Relaxed surfaces of Ag2GeO3 (P212121)

Miller indices refer to the conventional cell with roughly a = 4.6 Å, b = 6.8 Å, c = 10.4 Å. A slab's termination, or an adsorbate's site, needn't be the most stable one. Unless it was free, the lattice is the bulk crystal's, which may come from another functional.

A (131) slab (48 Ag, 24 Ge and 72 O atoms), relaxed in PBEsol with the first 61 atoms held:
144
Lattice="11.5152 0 0 -5.6644 14.5102 0 0 0 28.2465" pbc="T T F"
O 7.035 5.032 11.711
O 2.056 6.052 11.677
O 2.73 8.835 11.668
Ag 4.628 5.581 11.9
O 6.046 2.317 12.063
Ag -3.434 10.109 12.086
Ag 3.96 2.821 12.232
O 1.888 3.218 12.175
Ag -3.188 13.709 12.203
Ag 8.188 6.688 12.329
O 8.608 0.093 12.371
O 8.824 2.962 12.619
Ge 7.135 3.572 12.654
Ag 6.036 0.169 12.887
Ge -0.247 11.406 12.964
O 5 12 12.993
O -2.313 8.402 13.146
O 3.629 0.63 13.24
O -0.426 1.327 13.242
Ag -1.193 5.022 13.248
Ge -0.556 8.258 13.151
Ge 9.332 1.403 13.365
Ag 2.928 12.173 13.356
O -1.936 11.773 13.453
O 5.147 8.79 13.725
O 0.168 9.811 13.69
O 0.842 12.593 13.682
Ag 2.74 9.339 13.913
O 4.158 6.075 14.076
Ag -5.322 13.867 14.099
Ag 0.589 2.957 14.216
Ag 2.072 6.579 14.246
O 0 6.977 14.189
Ag 6.3 10.446 14.342
O 6.72 3.852 14.384
O 6.935 6.72 14.632
Ge 5.246 7.331 14.667
Ag 4.148 3.927 14.9
Ge 3.53 0.654 14.977
O 8.776 1.248 15.007
Ge -2.444 12.016 15.164
O -4.202 12.16 15.159
O 1.741 4.388 15.253
O 9.201 5.085 15.256
Ag -3.081 8.78 15.261
Ag 6.705 1.421 15.369
Ge 7.444 5.161 15.378
O 1.841 1.021 15.466
O 4.618 1.841 15.695
O 3.259 12.548 15.738
O -1.72 13.569 15.703
Ag 0.852 13.097 15.926
Ag 9.969 3.115 16.112
O 2.27 9.833 16.09
Ag -1.3 6.715 16.23
O -1.888 10.735 16.202
Ag 0.184 10.337 16.259
O 4.832 7.61 16.398
Ag 4.411 14.204 16.355
O 5.047 10.478 16.646
Ge 3.358 11.089 16.68
O 5.42 11.989 7.571
O 3.363 2.168 7.688
O 4.776 9.207 7.779
O 7.043 7.044 8.349
Ag 3.509 12.537 8.351
Ag -5.051 13.561 8.416
Ag 3.095 8.492 8.543
Ge 5.604 10.51 8.527
O 7.331 10.06 8.712
O -1.654 13.735 8.7
Ge 3.237 0.785 8.859
Ge 3.754 3.361 8.993
O 5.103 4.414 9.016
Ag 4.907 6.599 9.184
O 1.428 7.611 9.225
Ag -2.864 11.923 9.223
Ge 7.638 8.354 9.333
O 1.57 0.611 9.353
O 2.21 4.137 9.446
O -2.118 8.277 9.439
Ag 7.49 5.333 9.587
Ag 0.184 13.469 9.649
O 8.745 1.347 9.723
Ag 6.519 1.7 9.866
O 4.173 1.855 10.039
O 2.239 13.078 10.027
Ag -1.4 6.366 10.169
O 4.957 10.874 10.232
Ag 10.003 2.972 10.275
Ag -1.192 9.909 10.289
O 4.978 13.748 10.635
Ge 3.303 14.38 10.63
O -0.318 4.608 10.918
Ge 1.643 7.639 10.931
Ag 2.321 10.907 10.899
Ge 1.461 4.467 11.018
O 6.936 8.341 10.982
O -0.131 11.445 11.215
Ag 0.732 1.261 11.261
Ag 4.848 8.438 11.275
O -4.204 12.139 11.273
Ge 5.551 12.165 11.333
O -0.025 8.011 11.482
Ag 2.122 7.604 16.91
Ge 1.662 4.446 17.006
O 6.77 4.929 16.972
O -0.407 1.389 17.079
Ge 1.335 1.345 17.162
Ag 6.352 12.363 17.182
Ag 4.762 5.189 17.321
O -0.106 8.065 17.326
O 7.359 8.857 17.26
O -0.035 4.713 17.439
Ge 5.625 8.885 17.371
O 2.177 2.822 17.684
O 2.781 5.595 17.7
Ag 4.498 2.435 18.013
O 0.254 13.52 18.046
Ag 8.283 7.063 18.158
Ag -2.126 10.089 18.193
Ag -1.756 14.082 18.217
O 1.891 0.096 18.293
O 2.933 11.58 18.405
O 8.734 0.069 18.473
Ag 7.785 3.444 18.544
O 9.032 5.167 18.743
Ag 0.403 11.222 18.903
Ge 6.92 0.141 18.98
O 6.415 1.791 18.995
O 5.044 8.821 19.029
Ge -0.776 4.908 19.121
Ge -0.279 8.034 19.123
Ag 9.95 1.852 19.209
Ag 2.949 8.876 19.304
Ge 3.241 13.017 19.434
Ag -5.305 13.812 19.412
O -1.879 8.603 19.606
O 0.954 9.186 19.695
Ag 5.268 10.809 19.743
O -0.009 6.382 19.756
O -0.518 3.45 20.009
O 1.744 13.465 20.31
O 4.695 12.789 20.385

A (001) slab (32 Ag, 16 Ge and 48 O atoms), relaxed in PBEsol:
96
Lattice="8.2881 0 0 3.0415 7.7099 0 0 0 35.0021" pbc="T T F"
Ag 4.798 2.292 6.794
O 6.63 1.131 7.208
O 3.017 3.394 7.194
Ag 3.124 7.649 7.317
O 4.326 6.009 7.886
Ag 9.308 2.638 8.15
Ge 3.31 4.642 8.375
O 9.935 5.177 8.8
Ge 6.495 1.395 8.95
Ag 5.976 6.284 9.125
O 4.733 1.296 9.214
O 7.401 2.815 9.371
O 4.092 4.009 9.879
O 7.153 0.039 9.964
O 2.067 1.959 10.146
Ge 9.402 6.151 10.185
Ge 3.761 2.292 10.316
O 7.67 6.205 10.306
Ag 1.154 0.034 10.75
Ag 6.739 3.979 10.972
O 10.002 5.527 11.734
O 4.337 1.923 11.946
Ag 9.378 3.307 11.936
Ag 6.715 7.34 12.083
Ag 3.814 5.403 12.25
Ag 6.424 1.568 12.436
O 8.561 1.252 12.579
O 5.933 5.127 12.607
Ag 9.107 6.604 13.456
Ag 3.369 2.878 13.576
O 2.535 0.416 14.137
Ge 0.725 0.568 14.133
O 8.162 4.267 14.156
Ge 6.367 4.425 14.174
O 3.003 6.747 14.418
O 5.583 2.913 14.497
O 8.193 7.466 15.192
O 2.465 3.674 15.28
O 8.593 1.706 15.463
Ge 9.044 3.448 15.493
O 5.946 5.592 15.466
Ge 6.485 7.307 15.469
Ag 6.069 1.809 16.214
Ag 3.44 5.699 16.184
O 2.926 0.253 17.023
O 8.502 4.104 17.04
Ag 3.425 2.44 17.223
Ag 9.106 6.311 17.208
Ag 0.728 0.394 17.685
Ag 6.329 4.223 17.713
O 6.772 0.683 17.905
O 4.084 4.518 17.865
Ag 9.353 3.068 18.715
Ag 6.771 6.901 18.72
Ge 6.345 1.422 19.449
Ge 3.68 5.247 19.42
O 4.551 1.562 19.451
O 10.182 5.456 19.451
O 4.52 6.755 19.625
O 7.116 2.953 19.733
O 1.928 2.212 20.419
O 7.571 6.111 20.498
Ge 3.622 2.39 20.739
O 4.13 4.12 20.749
O 6.761 0.283 20.79
Ge 9.276 6.256 20.786
Ag 1.078 0.166 21.339
Ag 6.645 4.129 21.461
O 4.11 1.731 22.308
O 9.753 5.582 22.337
Ag 9.263 3.48 22.483
Ag 6.631 7.364 22.664
Ag 6.454 1.635 22.836
O 8.833 1.409 22.972
Ag 3.679 5.596 22.976
O 5.975 5.362 23.181
Ag 3.336 2.897 23.944
Ag 8.947 6.851 24.166
Ge 0.675 0.739 24.601
O 5.747 2.942 24.609
Ge 6.334 4.574 24.729
O 2.786 6.994 24.769
O 2.394 0.418 25.037
O 8.111 4.722 24.952
O 2.495 3.933 25.549
O 8.391 2.009 25.702
Ag 5.202 1.336 25.788
Ge 9.129 3.611 25.968
O 5.624 5.425 26.116
Ge 5.738 7.168 26.541
Ag 3.032 5.772 26.766
O 7.383 7.612 27.028
Ag 8.467 5.891 27.6
O 8.931 3.832 27.709
O 4.469 7.353 27.722
Ag 1.056 1.703 28.123

A (130) slab (48 Ag, 24 Ge and 72 O atoms), relaxed in PBEsol with the first 80 atoms held:
144
Lattice="10.5289 0 0 0 15.5766 0 0 0 29.5324" pbc="T T F"
Ag 8.125 3.516 11.516
O 3.023 4.481 11.728
O 5.899 4.89 11.722
O 4.63 7.484 11.728
O 9.895 12.533 11.651
O 0.634 15.127 11.657
O 8.287 15.536 11.651
Ge 9.843 0.733 11.949
Ag 2.86 0.925 11.863
O 2.242 12.78 11.978
O 0.436 9.361 12.077
Ag 6.592 1.188 12.153
O 4.829 2.311 12.439
Ge 0.685 13.49 12.407
Ag 7.669 13.539 12.61
Ag 3.937 13.93 12.641
Ag 9.202 10.275 12.79
Ag 2.404 10.665 12.82
O 10.093 6.316 12.992
Ge 5.95 10.715 13.023
Ag 1.327 7.44 13.277
O 5.7 14.844 13.353
Ge 4.579 7.894 13.481
O 7.506 11.425 13.452
Ag 8.125 7.703 13.567
O 9.895 1.144 13.702
O 0.634 3.738 13.708
O 8.287 4.147 13.702
O 3.023 8.668 13.78
O 5.899 9.078 13.773
O 4.63 11.671 13.779
Ag 2.86 5.112 13.915
O 2.242 1.391 14.03
Ge 9.843 4.921 14
O 0.436 13.548 14.128
Ag 6.592 5.375 14.204
Ge 0.685 2.101 14.458
O 4.829 6.499 14.49
Ag 7.669 2.15 14.661
Ag 3.937 2.54 14.692
Ag 9.202 14.462 14.841
Ag 2.404 14.853 14.871
O 10.093 10.504 15.043
Ge 5.95 14.902 15.074
Ag 1.327 11.628 15.328
O 5.7 3.455 15.405
O 7.506 0.036 15.503
Ge 4.579 12.082 15.532
Ag 8.125 11.891 15.618
O 4.63 0.282 15.83
O 9.895 5.332 15.753
O 0.634 7.925 15.759
O 8.287 8.335 15.753
O 3.023 12.856 15.831
O 5.899 13.265 15.825
Ag 2.86 9.299 15.966
O 2.242 5.578 16.081
Ge 9.843 9.108 16.051
O 0.436 2.159 16.179
Ag 6.592 9.563 16.256
Ge 0.685 6.288 16.509
O 4.829 10.686 16.541
Ag 7.669 6.338 16.713
Ag 3.937 6.728 16.743
Ag 9.202 3.073 16.892
Ag 2.404 3.464 16.922
Ge 5.95 3.513 17.126
O 10.093 14.691 17.094
Ag 1.327 0.239 17.379
O 5.7 7.642 17.456
Ge 4.579 0.693 17.583
O 7.506 4.223 17.554
Ag 8.125 0.502 17.669
O 9.895 9.519 17.805
O 0.634 12.113 17.81
O 8.287 12.522 17.804
O 3.023 1.467 17.882
O 5.899 1.876 17.876
O 4.63 4.469 17.881
Ag 2.86 13.487 18.017
O 4.547 0.7 7.863
O 6.977 2.502 8.176
Ag 6.746 4.549 8.812
Ge 5.547 1.761 8.891
O 9.894 13.516 8.911
O 4.712 13.274 8.998
Ge 4.453 14.981 9.162
O 5.902 6.374 9.276
Ag 1.225 14.407 9.308
Ag 8.639 2.111 9.352
O 10.038 8.287 9.489
Ag 8.054 14.658 9.503
O 0.686 10.987 9.633
O 4.596 3.044 9.694
Ag 6.489 12.355 9.657
O 8.258 11.244 9.756
Ag 2.859 12.128 9.77
O 5.922 0.283 9.933
Ge 9.795 12.058 9.894
O 2.33 8.626 10.026
O 2.973 15.316 10.021
Ge 0.704 9.276 10.304
Ag 7.977 9.218 10.539
Ag 3.944 9.713 10.672
O 10.159 2.072 10.827
Ag 2.44 6.562 10.873
Ag 10.01 6.75 10.915
Ge 6.036 6.573 10.977
Ag 1.342 3.287 11.225
O 5.628 10.722 11.309
Ge 4.595 3.688 11.383
O 7.557 7.263 11.502
O 2.293 9.74 18.03
Ge 9.86 13.315 18.149
O 0.363 6.281 18.223
Ag 6.606 13.716 18.308
Ag 4.746 10.253 18.617
Ge 0.771 10.43 18.555
Ag 7.705 10.441 18.66
O 4.894 14.931 18.705
Ag 9.209 7.29 18.86
Ag 2.712 7.784 18.994
Ge 5.968 7.726 19.228
O 8.237 1.686 19.511
O 7.594 8.377 19.507
O 0.658 1.144 19.599
Ge 4.53 4.945 19.638
Ag 8.124 4.875 19.763
O 2.994 5.759 19.776
O 9.861 13.959 19.838
Ag 1.225 4.648 19.876
O 5.951 6.015 19.899
Ag 2.789 2.345 20.03
O 4.773 8.716 20.044
Ag 6.489 2.596 20.224
Ag 3.374 14.892 20.181
O 0.638 10.629 20.256
Ge 9.718 2.022 20.37
O 9.976 3.729 20.535
O 4.63 3.487 20.622
Ge 0.282 15.242 20.641
Ag 1.482 12.453 20.721
O 1.712 14.501 21.356
O 9.812 0.726 21.669

A (102) slab (32 Ag, 16 Ge and 48 O atoms), relaxed in PBEsol with the first 38 atoms held:
96
Lattice="6.852 0 0 0 14.0651 0 0 0 28.9136" pbc="T T F"
O 5.893 8.014 11.885
O 0.633 10.451 11.858
Ag 2.555 8.99 12.163
Ag 0.871 12.523 12.178
O 0.959 0.605 12.311
Ge 5.965 9.727 12.298
Ag 4.152 6.642 12.502
Ag 0.726 6.879 12.921
Ge 2.539 3.794 13.125
O 4.385 12.916 13.112
Ag 4.297 0.998 13.246
Ag 5.981 4.531 13.26
O 2.467 5.507 13.538
O 4.059 3.07 13.565
O 1.145 3 13.944
Ge 0.887 1.222 13.961
O 5.707 9.925 14.065
O 2.793 9.557 14.181
Ag 2.7 12.025 14.365
Ag 6.126 12.47 14.549
O 6.219 0.872 14.733
O 2.281 0.504 14.848
O 4.571 7.43 14.969
Ge 4.313 9.207 14.953
O 0.633 7.359 15.349
O 5.893 4.923 15.376
Ag 2.555 5.898 15.653
Ag 0.871 9.431 15.668
Ge 5.965 6.635 15.789
O 0.959 11.578 15.801
Ag 4.152 3.55 15.992
Ag 0.726 3.787 16.412
Ge 2.539 0.702 16.615
O 4.385 9.825 16.603
Ag 4.297 11.972 16.736
Ag 5.981 1.44 16.751
O 2.467 2.415 17.029
O 4.059 14.044 17.056
O 3.284 2.104 7.038
Ag 2.894 4.154 7.551
O 2.611 6.219 7.655
O 4.409 13.536 8.006
O 0.473 13.313 8.234
Ge 3.881 1.148 8.302
O 5.692 10.902 8.531
Ag 0.875 1.249 8.692
Ag 2.234 11.979 8.708
Ge 5.81 12.648 8.787
O 1.021 3.291 8.878
Ag 3.978 9.74 9.106
Ag 0.55 9.747 9.237
Ge 2.548 6.76 9.289
O 4.507 1.948 9.726
Ag 5.987 7.308 9.72
O 2.283 8.528 9.675
Ag 4.41 4.194 9.892
O 1.104 5.987 10.134
O 4.015 6.338 10.195
Ge 0.916 4.201 10.362
O 5.673 12.985 10.548
O 2.794 12.691 10.702
Ag 2.711 1.041 10.892
Ag 6.161 1.471 11.112
O 6.267 3.965 11.239
O 2.313 3.618 11.358
O 4.53 10.507 11.522
Ge 4.297 12.29 11.475
Ge 0.871 12.205 17.439
O 1.104 13.988 17.391
O 5.739 6.812 17.556
O 2.841 6.464 17.675
Ag 2.735 8.958 17.802
Ag 6.138 9.389 18.022
O 6.22 11.804 18.212
O 2.247 11.509 18.365
Ge 4.342 6.228 18.552
O 0.589 4.092 18.718
O 4.53 4.442 18.78
Ag 0.984 6.235 19.022
O 5.709 1.902 19.239
Ag 2.561 3.121 19.193
O 1.081 8.481 19.187
Ge 5.974 3.669 19.625
Ag 3.976 0.683 19.676
Ag 0.552 0.69 19.808
O 4.447 7.138 20.036
Ge 2.384 11.847 20.127
Ag 4.301 9.181 20.221
Ag 5.66 12.516 20.205
O 2.266 13.593 20.383
Ge 0.455 9.281 20.612
O 3.899 11.181 20.68
O 0.983 10.959 20.907
O 6.037 4.211 21.259
Ag 6.32 6.275 21.362
O 6.71 8.325 21.875

A (011) slab (16 Ag, 8 Ge and 24 O atoms), relaxed in PBEsol:
48
Lattice="4.6629 0 0 0 12.5622 0 0 0 25.8501" pbc="T T F"
Ag 4.258 7.548 7.909
Ag 0.256 0.28 7.981
O 0.476 3.163 7.953
O 4.355 9.562 7.982
O 3.605 5.64 8.072
Ag 2.002 2.109 8.782
Ge 4.495 4.43 8.937
O 1.437 11.227 9.202
Ag 2.139 7.162 9.399
O 3.365 0.708 9.53
Ge 0.245 9.93 9.568
O 3.364 3.633 10.121
O 0.981 5.242 10.1
Ge 2.558 11.952 10.382
O 0.92 8.638 10.586
O 3.754 10.684 10.735
Ag 0.159 1.659 11.005
Ge 2.2 4.485 11.182
Ag 4.183 7.182 11.417
O 1.789 12.541 11.828
O 1.397 3.215 12.114
O 2.94 5.667 12.219
Ag 2.225 9.055 12.332
Ag 0.475 11.221 12.825
Ag 2.807 1.86 13.025
Ag 4.557 4.026 13.518
O 0.608 7.414 13.631
O 3.729 9.866 13.736
O 4.121 0.541 14.022
Ag 1.852 5.899 14.433
Ge 4.532 8.596 14.668
Ag 2.491 11.422 14.845
O 1.423 2.397 15.115
O 3.251 4.444 15.264
Ge 0.226 1.129 15.469
O 1.032 9.448 15.729
O 3.312 7.839 15.75
Ge 2.577 3.151 16.282
O 1.033 12.373 16.32
Ag 4.47 5.919 16.451
O 3.769 1.854 16.648
Ge 2.164 8.651 16.914
Ag 4.334 10.972 17.069
O 1.274 7.441 17.778
Ag 2.588 0.239 17.869
O 2.023 3.519 17.868
Ag 1.926 5.533 17.941
O 2.808 9.918 17.897

A (112) slab (32 Ag, 16 Ge and 48 O atoms), relaxed in PBEsol with the first 39 atoms held:
96
Lattice="8.2881 0 0 -3.0415 13.0499 0 0 0 28.1067" pbc="T T F"
O 4.331 2.243 11.561
Ag 3.882 6.655 11.576
Ag 6.221 8.245 11.999
Ag 0.552 9.467 12.153
O 5.328 11.887 12.169
Ge 3.535 11.835 12.327
O 3.078 10.102 12.459
Ag 1.174 1.141 12.79
Ge 3.806 3.119 12.998
O 2.094 3.43 12.996
Ge 6.483 4.815 13.003
O 4.689 4.68 13.1
Ag 0.854 6.816 13.18
O -1.4 6.498 13.338
O 3.064 7.406 13.42
Ge 3.589 9.041 13.822
O 3.13 12.663 13.83
Ag 6.843 1.657 13.908
O 7.284 3.713 14.085
O 5.301 9.133 14.119
O 0.11 10.256 14.06
Ag 0.876 12.608 14.181
O 4.317 2.14 14.422
Ag -2.152 11.03 14.512
Ag 1.259 4.378 14.686
O -1.334 13.015 14.671
Ag 3.598 5.968 15.109
Ag 6.217 7.19 15.263
O 2.705 9.61 15.279
Ge 0.911 9.557 15.437
O 0.454 7.825 15.569
Ag 3.797 11.914 15.9
Ge 1.183 0.842 16.108
O 7.759 1.153 16.106
Ge 3.86 2.537 16.113
O 2.066 2.402 16.211
Ag 6.518 4.538 16.29
O 4.265 4.22 16.449
O 0.441 5.128 16.531
O 0.277 11.653 7.943
O 0.219 2.128 7.951
O 5.422 0.659 8.201
Ag 0.888 4.11 8.233
Ag 6.044 2.608 8.41
O 1.452 6.078 8.351
O 6.843 4.491 8.454
Ge 3.853 0.088 8.565
O 2.704 1.368 8.965
Ag 3.413 11.672 8.995
Ag 0.998 10.111 9.063
Ge 0.893 1.168 9.212
O -2.579 12.473 9.317
Ag 3.601 3.745 9.545
Ge 0.946 6.802 9.842
Ge 6.428 5.423 9.86
O 4.706 5.705 9.92
O -0.858 6.9 10.027
Ag 3.62 9.1 10.133
O 1.5 8.481 10.227
O 5.652 9.708 10.302
Ge -2.103 11.334 10.668
O 0.514 1.869 10.804
Ag 1.132 3.901 10.952
O -0.397 11.435 11.03
O 2.749 12.561 10.964
Ag 6.532 1.84 11.113
O 1.62 5.91 11.23
O 6.935 4.42 11.318
Ag 3.526 0.255 11.398
O 0.505 10.408 16.926
Ge 0.938 6.777 16.958
Ag 1.177 12.392 17.077
O 2.666 6.839 17.166
O 5.981 8.099 17.18
Ag -1.76 10.369 17.195
O 4.645 1.421 17.252
Ag 3.644 8.72 17.564
O -1.47 12.98 17.613
O 4.285 10.785 17.664
Ag 6.755 2.092 17.832
Ag 0.712 3.661 18.09
Ag 4.287 5.893 18.18
O 0.221 7.444 18.441
Ge -1.626 7.384 18.676
O 6.273 5.684 18.803
Ag 3.407 1.782 19.045
Ag 1.264 9.341 19.02
Ge 0.869 0.483 19.207
O 7.41 0.128 19.275
Ge 4.082 11.337 19.356
O 1.279 2.167 19.497
O 2.408 11.038 19.848
Ag 0.625 12.029 19.965
O -1.871 8.397 20.071
Ag -1.854 10.409 20.083
O -1.362 12.463 20.365

A (110) slab (24 Ag, 12 Ge and 36 O atoms), relaxed in PBEsol:
72
Lattice="8.2881 0 0 0 10.5289 0 0 0 26.1809" pbc="T T F"
O 7.24 4.891 7.173
Ag 0.95 5.175 7.336
O 2.929 5.476 7.345
O 5.302 2.729 8.229
Ge 6.14 4.213 8.325
Ag 7.379 6.978 8.308
O 1.28 10.079 8.47
Ag 3.253 2.455 8.619
O 1.113 2.425 8.896
O 5.312 5.709 8.871
Ge 3.512 5.927 8.896
Ag 3.294 10.051 9.049
Ge 0.782 0.816 9.569
O 3.234 7.519 9.562
O 7.278 0.793 9.83
Ag 1.115 8.02 9.848
Ag 0.551 4.072 10.009
O 2.968 4.647 10.071
O 7.149 8.35 10.073
O 4.819 10.086 10.499
Ag 6.357 2.977 10.647
Ge 6.542 9.909 10.614
O 0.158 5.752 11.144
Ag 6.218 6.646 11.127
O 1.503 0.691 11.199
Ag 3.866 1.385 11.221
Ag 3.792 8.065 11.626
Ge 3.597 4.571 11.745
O 5.333 4.779 11.774
Ag 1.228 9.385 12.252
O 3.067 3.037 12.419
O 6.957 9.959 12.378
Ag 0.777 2.496 12.461
O 2.753 5.892 12.612
Ge 0.956 6.003 12.682
O 6.794 2.324 12.838
O 0.601 7.588 13.343
Ge 6.438 0.738 13.499
O 4.641 0.628 13.569
Ag 6.618 7.761 13.72
O 0.437 4.695 13.803
O 4.327 8.301 13.762
Ag 6.167 4.12 13.929
Ge 3.798 9.835 14.436
O 2.062 10.043 14.406
Ag 3.602 2.8 14.555
O 7.237 0.488 15.037
O 5.891 5.955 14.982
Ag 3.529 6.65 14.96
Ag 1.176 1.381 15.054
Ag 1.038 8.242 15.534
Ge 0.852 4.644 15.567
O 2.576 4.821 15.682
O 0.246 3.086 16.108
O 4.426 9.911 16.11
Ag 6.844 9.337 16.172
Ag 6.28 2.756 16.333
O 0.116 6.057 16.351
O 4.16 2.255 16.618
Ge 6.613 6.08 16.612
Ag 4.101 4.787 17.131
O 2.083 0.444 17.31
Ge 3.882 0.663 17.285
O 6.281 7.689 17.284
Ag 4.142 7.72 17.562
O 6.115 4.815 17.711
Ag 0.016 1.714 17.872
Ge 1.255 9.478 17.856
O 2.092 7.993 17.952
O 4.465 0.212 18.836
Ag 6.444 10.439 18.844
O 0.155 10.155 19.008

A (111) slab (24 Ag, 12 Ge and 36 O atoms), relaxed in PBEsol with the first 26 atoms held:
72
Lattice="8.2881 0 0 2.6233 11.2124 0 0 0 25.3925" pbc="T T F"
O 6.94 7.217 10.82
O 8.795 4.624 10.953
Ag 6.541 4.669 11.305
O 4.331 5.196 11.663
O 5.775 2.376 11.841
Ge 0.965 1.142 11.949
Ag 9.142 10.039 11.95
O 3.064 10.673 12.017
Ag 3.512 3.245 12.061
O 2.677 1.313 12.21
O 6.888 9.777 12.19
Ge 6.483 8.067 12.335
O 4.689 7.965 12.466
O 2.094 6.735 12.712
Ge 3.806 6.437 12.801
Ag 1.174 4.479 13.149
O 8.37 2.093 13.192
Ge 6.576 2.087 13.358
O 7.284 7.309 13.68
Ag 6.217 10.976 13.848
O 6.119 0.459 13.965
Ag 3.598 9.759 14.039
Ag 6.843 5.285 14.081
Ag 9.547 8.114 14.073
O 4.317 5.891 14.44
O 6.171 3.299 14.573
O 9.688 7.948 7.572
Ag 9.17 6.009 7.948
O 6.828 6.335 8.114
O 8.592 3.972 8.151
Ag 5.976 4.51 8.449
Ag 0.773 0.06 8.529
O 2.845 0.706 8.472
O 5.267 2.568 8.489
O 9.601 10.825 8.62
Ge 9.156 9.117 8.747
O 7.331 9.148 8.835
Ge 3.662 2.156 8.853
Ge 6.378 7.667 9.133
O 4.653 7.935 9.142
Ag 3.558 5.974 9.326
O 2.749 3.51 9.53
Ge 0.912 3.475 9.68
Ag 6.26 0.992 10.168
O 0.467 1.858 10.337
O 9.809 8.618 10.349
Ag 6.252 10.843 10.313
Ag 3.831 9.331 10.481
Ag 9.401 6.613 10.601
Ag 3.965 3.25 14.819
O 1.751 3.732 15.103
O 3.343 1.084 15.503
O 8.549 9.358 15.527
Ag 1.028 1.74 15.565
Ge 9.164 10.994 15.586
O 4.087 8.435 15.808
Ag 6.264 8.974 15.76
O 2.601 11.09 15.801
Ge 3.759 6.743 15.932
O 2.036 6.316 16.277
Ag 8.313 7.336 16.519
Ge 1.715 4.529 16.705
O 5.845 0.803 16.866
Ag 7.023 2.702 16.883
Ge 4.01 0.79 17.141
Ag 6.557 5.428 17.14
Ag 4.161 10.532 17.139
O 8.334 4.472 17.332
O 4.602 5.973 17.289
Ag 4.057 3.977 17.658
O 6.18 10.42 17.731
O 3.765 2.095 18.263

A (213) slab (48 Ag, 24 Ge and 72 O atoms), relaxed in PBEsol with the first 57 atoms held:
144
Lattice="13.3997 0 0 5.3851 13.4367 0 0 0 26.6612" pbc="T T F"
O 0.068 0.098 11.115
O 8.878 5.066 11.311
Ge 7.559 6.271 11.493
Ag 13.884 10.935 11.575
O 7.348 2.593 11.735
Ag 7.481 0.163 11.775
Ag 5.446 3.506 11.771
O 11.902 5.93 11.846
O 17.634 10.937 11.75
O 3.083 0.716 11.89
O 13.076 3.268 11.93
O 8.25 7.825 11.86
Ag 1.335 1.967 12.025
O 3.607 4.612 11.953
Ge 13.376 4.979 12.032
Ag 6.23 9.25 11.988
Ag 11.829 8.21 12.141
Ge 17.99 12.612 12.311
O 16.407 13.397 12.634
Ge 10.484 11.212 12.673
O 6.49 5.674 12.814
Ag 4.065 6.678 12.805
O 12.031 10.379 12.82
Ag 10.976 2.564 12.939
O 15.349 7.951 12.984
O 10.76 12.918 13.179
Ge 4.055 0.687 13.361
Ag 10.381 5.351 13.444
O 14.13 5.353 13.619
Ag 9.363 8.016 13.643
O 9.229 10.446 13.603
Ag 7.327 11.359 13.639
O 8.398 0.346 13.714
O 4.747 2.241 13.729
O 4.964 8.569 13.759
O 14.958 11.12 13.799
O 5.489 12.465 13.822
Ag 2.726 3.666 13.856
Ag 16.616 9.819 13.893
Ge 15.257 12.832 13.9
Ag 8.325 2.626 14.009
Ge 14.486 7.028 14.18
Ge 6.98 5.628 14.541
O 12.903 7.812 14.502
O 2.986 0.09 14.682
Ag 0.561 1.094 14.674
O 8.527 4.795 14.688
Ag 12.857 10.417 14.808
O 11.845 2.367 14.852
O 7.256 7.334 15.048
Ge 5.936 8.54 15.23
Ag 12.262 13.204 15.312
Ag 5.859 2.432 15.512
O 5.725 4.862 15.472
Ag 3.823 5.775 15.507
O 16.011 13.206 15.487
O 10.28 8.198 15.583
O 7.124 10.607 7.221
O 10.941 8.975 7.364
Ag 9.116 9.885 7.438
O 1.066 1.064 8.244
O 9.77 12.069 8.296
Ag 8.128 13.271 8.436
O 13.224 3.777 8.542
Ge 6.356 10.88 8.705
Ag 13.146 5.948 8.776
Ge 11.791 8.935 8.877
O 4.646 11.312 8.867
O 7.681 3.628 9.019
O 13.314 8.038 9.029
Ge 14.358 2.564 9.084
Ag 12.407 0.373 9.164
Ag 5.731 4.408 9.177
O 3.85 5.477 9.201
O 12.16 10.626 9.437
Ag 11.548 3.15 9.64
Ge 10.93 11.903 9.603
O 2.517 3.059 9.74
Ag 10.621 5.88 9.932
O 6.27 0.001 10.033
Ag 4.626 1.527 10.029
Ag 8.848 9.039 10.014
O 16.595 8.952 10.018
O 15.423 11.67 10.044
O 6.526 6.453 10.104
Ag 4.813 7.644 10.148
O 10.731 8.132 10.097
Ge 16.849 10.656 10.138
O 7.057 10.225 10.163
Ag 9.923 0.336 10.322
Ge 2.828 4.767 10.386
Ge 8.375 3.409 10.578
O 14.601 5.467 10.746
O 9.938 2.486 10.752
Ag 14.459 8.184 10.929
O 9.915 11.287 10.987
Ag 7.581 12.281 11.03
O 1.419 3.034 15.489
O 6.62 10.089 15.591
Ag 4.657 11.58 15.642
Ag 13.054 4.242 15.673
O 11.448 5.611 15.741
O 15.373 6.768 15.687
Ge 11.794 7.324 15.844
Ge 11.04 1.449 16.127
Ag 10.386 10.487 16.189
Ge 3.566 0.141 16.419
O 9.425 2.165 16.416
Ag 16.002 8.771 16.4
O 13.962 9.876 16.539
O 10.474 12.728 16.557
O 5.007 7.918 16.652
Ag 9.738 4.766 16.806
Ag 14.675 11.94 16.779
O 3.622 1.884 16.912
Ag 8.741 7.909 17.069
Ge 1.972 2.631 17.15
O 16.785 10.744 17.154
Ag 7.804 10.626 17.327
Ag 0.464 0.455 17.436
O 6.677 2.422 17.4
O 7.66 12.852 17.376
O 12.514 7.666 17.452
O 11.93 1.134 17.585
Ag 14.102 5.954 17.6
Ag 5.504 4.244 17.758
Ge 8.346 2.245 17.883
Ge 13.051 9.375 17.982
O 2.054 4.156 18.066
O 11.724 10.489 18.204
Ge 5.601 8.069 18.339
Ag 12.515 12.49 18.293
Ag 7.834 5.508 18.632
Ag 3.357 5.624 18.558
O 7.236 7.5 18.572
O 8.885 3.742 18.664
O 8.404 0.74 18.806
O 5.556 9.791 18.849
Ge 17.348 10.584 18.792
Ag 15.916 8.34 19.239
Ag 15.501 13.069 19.202
O 4.334 7.29 19.308
O 14.081 9.098 19.364
O 17.022 11.825 19.897
